Relaxed structures from a DFT study of Hf on Si's site next to interstitial O in SiO2 (P3221)

They can include metastable forms, forms that only their symmetry keeps from distorting, and reference structures, such as a clean host or a free molecule. Many lattices were held, and may come from another functional. Learned potentials proposed many of the starting structures, and made any amorphous part.

A supercell with the defect (1 Hf, 49 O and 23 Si atoms, charge -1, net moment 1 μB), relaxed in r2SCAN:
73
Lattice="0 -8.5203 -5.416 0 8.5203 -5.416 9.8384 0 -5.416" pbc="T T T"
O 8.03 0.528 -13.897
O 8.461 3.02 -13.463
O 6.072 -1.102 -13.14
Si 7.148 0.001 -12.654
Si 9.658 -4.262 -12.63
Hf 9.501 4.417 -12.598
O 8.753 -3.116 -11.955
O 6.269 1.187 -12.006
O 8.139 -0.593 -11.517
O 3.236 -0.618 -11.383
O 5.664 3.641 -11.395
O 8.002 5.141 -11.399
Si 8.723 -1.941 -10.85
Si 3.742 -2.026 -10.788
Si 6.213 2.25 -10.801
Si 8.564 6.609 -10.803
O 7.71 -6.156 -10.452
O 5.213 -1.844 -10.153
O 7.684 2.395 -10.161
O 2.727 2.491 -10.216
O 7.736 -2.433 -9.666
O 0.26 1.677 -9.686
O 5.192 1.739 -9.658
O 2.723 -2.515 -9.64
O 7.772 6.329 -9.324
Si 8.573 -6.634 -9.163
Si 6.274 -2.272 -9.012
Si 1.251 -2.25 -9.011
Si 8.677 1.95 -8.962
Si 3.728 2.018 -9.041
Si 6.23 6.352 -8.943
O 5.876 -3.7 -8.373
O 3.166 0.654 -8.406
O 5.672 4.928 -8.395
O 0.783 -3.643 -8.345
O 8.161 0.606 -8.245
O 3.897 -5.334 -7.885
O 6.267 -1.154 -7.854
O 3.805 3.153 -7.896
O 8.7 3.151 -7.884
O 1.375 -1.152 -7.82
Si 4.872 -4.235 -7.225
Si 2.296 0.018 -7.207
Si 4.734 4.299 -7.245
O 9.194 -2.076 -7.058
Si 7.131 0.011 -7.142
O 3.984 -3.004 -6.694
O 6.081 1.185 -6.724
O 1.379 -7.42 -6.6
O 3.782 5.415 -6.575
O 1.349 1.122 -6.512
O 0.733 -4.938 -6.07
O 3.338 -0.538 -6.102
O 5.656 3.677 -6.067
O 7.831 -0.471 -5.777
O 0.824 3.618 -5.839
Si 3.89 -1.926 -5.496
Si 6.179 2.254 -5.517
Si 1.264 -6.312 -5.423
Si 1.315 2.203 -5.301
O 0.359 -1.647 -4.851
O 5.317 -1.705 -4.79
O 2.804 2.37 -4.709
O 0.246 6.771 -4.736
O 2.853 -2.47 -4.405
O 5.301 1.788 -4.242
O 0.312 1.666 -4.143
Si 1.401 -2.238 -3.745
Si 3.859 1.998 -3.558
O 0.92 -3.659 -3.217
O 3.432 0.64 -2.825
O 1.57 -1.135 -2.572
Si 2.387 -0.011 -1.784

A supercell with the defect (1 Hf, 49 O and 23 Si atoms, charge -1, net moment 1 μB), relaxed in HSE06:
73
Lattice="0 -8.5203 -5.416 0 8.5203 -5.416 9.8384 0 -5.416" pbc="T T T"
O 8.026 0.541 -13.897
O 8.487 3.029 -13.475
O 6.077 -1.094 -13.141
Si 7.155 0.003 -12.657
Si 9.662 -4.262 -12.629
Hf 9.516 4.415 -12.596
O 6.284 1.181 -11.996
O 8.76 -3.125 -11.946
O 8.152 -0.601 -11.537
O 3.236 -0.635 -11.392
O 5.673 3.631 -11.403
O 8.032 5.128 -11.389
Si 8.721 -1.942 -10.855
Si 3.733 -2.037 -10.786
Si 6.209 2.243 -10.798
Si 8.56 6.604 -10.795
O 7.699 -6.154 -10.446
O 2.713 2.495 -10.209
O 5.196 -1.854 -10.142
O 7.667 2.39 -10.139
O 7.724 -2.423 -9.681
O 0.249 1.67 -9.704
O 5.173 1.737 -9.671
O 2.706 -2.517 -9.647
O 7.756 6.329 -9.329
Si 8.573 -6.629 -9.168
Si 6.272 -2.267 -9.015
Si 1.245 -2.245 -9.008
Si 3.719 2.023 -9.044
Si 8.672 1.953 -8.955
Si 6.221 6.36 -8.939
O 5.891 -3.69 -8.363
O 3.159 0.667 -8.401
O 5.664 4.941 -8.387
O 0.782 -3.634 -8.336
O 8.173 0.613 -8.226
O 3.912 -5.322 -7.896
O 6.274 -1.142 -7.869
O 3.808 3.159 -7.906
O 8.706 3.158 -7.888
O 1.382 -1.148 -7.823
Si 4.886 -4.235 -7.226
Si 2.3 0.016 -7.207
Si 4.733 4.297 -7.245
Si 7.136 0.009 -7.14
O 9.195 -2.086 -7.04
O 4 -3.01 -6.689
O 6.088 1.18 -6.723
O 1.394 -7.425 -6.597
O 3.779 5.399 -6.564
O 1.356 1.107 -6.497
O 0.736 -4.949 -6.08
O 3.348 -0.547 -6.118
O 5.658 3.668 -6.08
O 0.834 3.602 -5.851
O 7.825 -0.485 -5.78
Si 3.888 -1.93 -5.5
Si 6.176 2.251 -5.521
Si 1.262 -6.317 -5.428
Si 1.311 2.193 -5.296
O 5.3 -1.702 -4.776
O 0.348 -1.645 -4.845
O 2.789 2.361 -4.689
O 0.232 6.776 -4.718
O 2.836 -2.47 -4.428
O 5.289 1.79 -4.256
O 0.296 1.666 -4.15
Si 1.399 -2.227 -3.75
Si 3.86 2.003 -3.555
O 0.927 -3.64 -3.205
O 3.451 0.652 -2.806
O 1.583 -1.118 -2.591
Si 2.399 -0.011 -1.786

A supercell with the defect (1 Hf, 49 O and 23 Si atoms, charge -1, net moment 1 μB), relaxed in PBEsol:
73
Lattice="0 -8.5203 -5.416 0 8.5203 -5.416 9.8384 0 -5.416" pbc="T T T"
O 8.04 0.508 -13.902
O 8.438 3.016 -13.449
O 6.065 -1.117 -13.129
Si 7.144 0 -12.652
Si 9.653 -4.258 -12.632
Hf 9.483 4.415 -12.596
O 8.738 -3.099 -11.976
O 6.251 1.199 -12.027
O 8.13 -0.572 -11.489
O 3.241 -0.592 -11.37
O 5.654 3.66 -11.373
O 7.976 5.142 -11.405
Si 3.749 -2.015 -10.791
Si 8.724 -1.937 -10.846
Si 6.218 2.255 -10.803
Si 8.569 6.612 -10.817
O 7.731 -6.15 -10.467
O 5.235 -1.832 -10.171
O 7.707 2.406 -10.185
O 2.749 2.505 -10.227
O 0.279 1.677 -9.665
O 2.742 -2.52 -9.628
O 7.753 -2.457 -9.649
O 5.214 1.725 -9.642
O 7.795 6.322 -9.319
Si 8.577 -6.637 -9.159
Si 1.255 -2.254 -9.017
Si 6.277 -2.282 -9.009
Si 8.684 1.946 -8.967
Si 3.737 2.01 -9.039
Si 6.24 6.345 -8.948
O 0.785 -3.663 -8.365
O 5.863 -3.721 -8.385
O 3.167 0.631 -8.42
O 5.678 4.907 -8.415
O 8.16 0.586 -8.269
O 3.873 -5.351 -7.863
O 3.795 3.141 -7.877
O 8.685 3.141 -7.87
O 1.357 -1.163 -7.805
O 6.252 -1.166 -7.838
Si 4.855 -4.236 -7.22
Si 2.286 0.017 -7.206
Si 4.735 4.3 -7.246
O 9.177 -2.078 -7.073
Si 7.132 0.009 -7.143
O 3.957 -2.996 -6.703
O 6.074 1.194 -6.74
O 1.367 -7.401 -6.613
O 3.773 5.43 -6.594
O 1.332 1.139 -6.531
O 0.735 -4.911 -6.052
O 3.327 -0.521 -6.079
O 5.662 3.697 -6.052
O 7.837 -0.451 -5.763
O 0.814 3.641 -5.83
Si 3.886 -1.922 -5.487
Si 6.187 2.259 -5.518
Si 1.27 -6.298 -5.418
Si 1.319 2.217 -5.305
O 0.373 -1.638 -4.859
O 5.331 -1.697 -4.803
O 0.264 6.782 -4.759
O 2.824 2.39 -4.736
O 2.866 -2.48 -4.374
O 5.321 1.783 -4.228
O 0.335 1.66 -4.129
Si 1.395 -2.247 -3.732
Si 3.86 1.994 -3.563
O 0.904 -3.68 -3.218
O 3.421 0.615 -2.855
O 1.544 -1.15 -2.541
Si 2.378 -0.007 -1.782

A supercell with the defect (1 Hf, 49 O and 23 Si atoms, charge -1, net moment 1 μB), relaxed in RPBE:
73
Lattice="0 -8.5203 -5.416 0 8.5203 -5.416 9.8384 0 -5.416" pbc="T T T"
O 8.048 0.494 -13.896
O 8.429 3.001 -13.427
O 6.058 -1.129 -13.117
Si 9.647 -4.259 -12.634
Si 7.138 -0.003 -12.643
Hf 9.49 4.415 -12.594
O 8.722 -3.096 -11.983
O 6.228 1.2 -12.033
O 8.126 -0.56 -11.465
O 3.238 -0.576 -11.357
O 5.623 3.664 -11.365
O 7.964 5.149 -11.405
Si 3.752 -2.009 -10.792
Si 8.724 -1.938 -10.841
Si 6.212 2.258 -10.804
Si 8.572 6.618 -10.816
O 7.748 -6.132 -10.463
O 5.249 -1.82 -10.187
O 7.717 2.417 -10.209
O 2.765 2.504 -10.241
O 2.759 -2.526 -9.615
O 7.761 -2.476 -9.636
O 0.295 1.669 -9.649
O 5.23 1.714 -9.622
O 7.805 6.317 -9.306
Si 8.585 -6.643 -9.149
Si 1.26 -2.258 -9.015
Si 6.274 -2.285 -9.01
Si 8.685 1.946 -8.978
Si 3.739 2.001 -9.037
Si 6.242 6.338 -8.947
O 0.788 -3.677 -8.372
O 5.848 -3.732 -8.394
O 3.169 0.611 -8.429
O 5.677 4.888 -8.428
O 8.157 0.577 -8.288
O 3.833 -5.347 -7.863
O 3.778 3.131 -7.864
O 8.669 3.14 -7.871
O 1.341 -1.17 -7.791
O 6.236 -1.165 -7.835
Si 4.829 -4.234 -7.223
Si 2.274 0.021 -7.205
Si 4.727 4.298 -7.245
O 9.176 -2.065 -7.085
Si 7.127 0.015 -7.148
O 3.938 -2.976 -6.721
O 6.07 1.207 -6.737
O 1.348 -7.402 -6.624
O 1.308 1.16 -6.557
O 3.757 5.436 -6.605
O 3.311 -0.501 -6.056
O 0.735 -4.902 -6.046
O 5.665 3.717 -6.04
O 7.844 -0.436 -5.764
O 0.838 3.67 -5.809
Si 3.887 -1.913 -5.487
Si 6.197 2.273 -5.509
Si 1.274 -6.298 -5.419
Si 1.327 2.226 -5.312
O 0.385 -1.64 -4.867
O 5.34 -1.685 -4.808
O 2.848 2.382 -4.766
O 0.28 6.792 -4.766
O 2.886 -2.504 -4.368
O 5.34 1.789 -4.207
O 0.348 1.659 -4.128
Si 1.407 -2.263 -3.738
Si 3.862 1.993 -3.566
O 0.918 -3.705 -3.234
O 3.424 0.605 -2.865
O 1.551 -1.164 -2.541
Si 2.375 -0.008 -1.785
